Relaxed surfaces of InTeBi (P-3m1)

Miller indices refer to the conventional cell with roughly a = 4.3 Å, c = 13.1 Å. A slab's termination, or an adsorbate's site, needn't be the most stable one. Unless it was free, the lattice is the bulk crystal's, which may come from another functional.

A (10-13) slab (10 Bi, 10 In and 10 Te atoms), relaxed in r2SCAN+rVV10:
30
Lattice="4.3345 0 0 2.1673 17.5343 0 0 0 28.7154" pbc="T T F"
Te 2.167 10.092 7.681
In 2.167 13.295 7.991
Bi 2.167 2.894 8.795
In 4.335 9.571 9.372
Bi 4.335 17.51 9.755
Te 4.335 6.746 9.993
Te 4.335 13.911 10.072
Bi 4.335 2.325 10.801
In 4.335 11.457 11.398
In 2.167 6.982 11.814
Bi 2.167 0.019 12.825
Bi 2.167 15.421 12.802
Te 2.167 4.41 13.046
Te 2.167 11.698 13.271
In 2.167 8.932 13.793
In 4.335 4.438 14.922
Te 4.335 1.672 15.444
Te 4.335 8.961 15.669
Bi 4.335 13.351 15.891
Bi 2.167 15.484 15.914
In 4.335 6.388 16.901
In 2.167 1.913 17.317
Bi 2.167 11.046 17.914
Te 4.335 16.993 18.643
Te 2.167 6.624 18.723
Bi 4.335 13.394 18.96
In 2.167 3.799 19.344
Bi 4.335 10.476 19.921
In 4.335 0.076 20.725
Te 4.335 3.279 21.034

A (10-13) slab (10 Bi, 10 In and 10 Te atoms), relaxed in r2SCAN+rVV10:
30
Lattice="4.3345 0 0 2.1673 17.5343 0 0 0 28.7154" pbc="T T F"
Te 2.167 10.013 7.665
In 2.167 13.203 7.904
Bi 2.167 2.866 8.806
In 4.335 9.526 9.37
Bi 4.335 17.475 9.756
Te 4.335 6.704 9.996
Te 4.335 13.883 9.961
Bi 4.335 2.282 10.812
In 4.335 11.46 11.35
In 2.167 6.965 11.815
Bi 2.167 0 12.842
Bi 2.167 15.405 12.806
Te 2.167 4.397 13.065
Te 2.167 11.705 13.226
In 2.167 8.938 13.773
In 4.335 4.432 14.942
Te 4.335 1.665 15.49
Te 4.335 8.974 15.651
Bi 4.335 13.371 15.874
Bi 2.167 15.499 15.909
In 4.335 6.406 16.901
In 2.167 1.911 17.365
Bi 2.167 11.088 17.904
Te 2.167 6.667 18.719
Te 4.335 17.022 18.755
Bi 4.335 13.43 18.96
In 2.167 3.844 19.346
Bi 4.335 10.505 19.909
In 4.335 0.167 20.812
Te 4.335 3.358 21.05
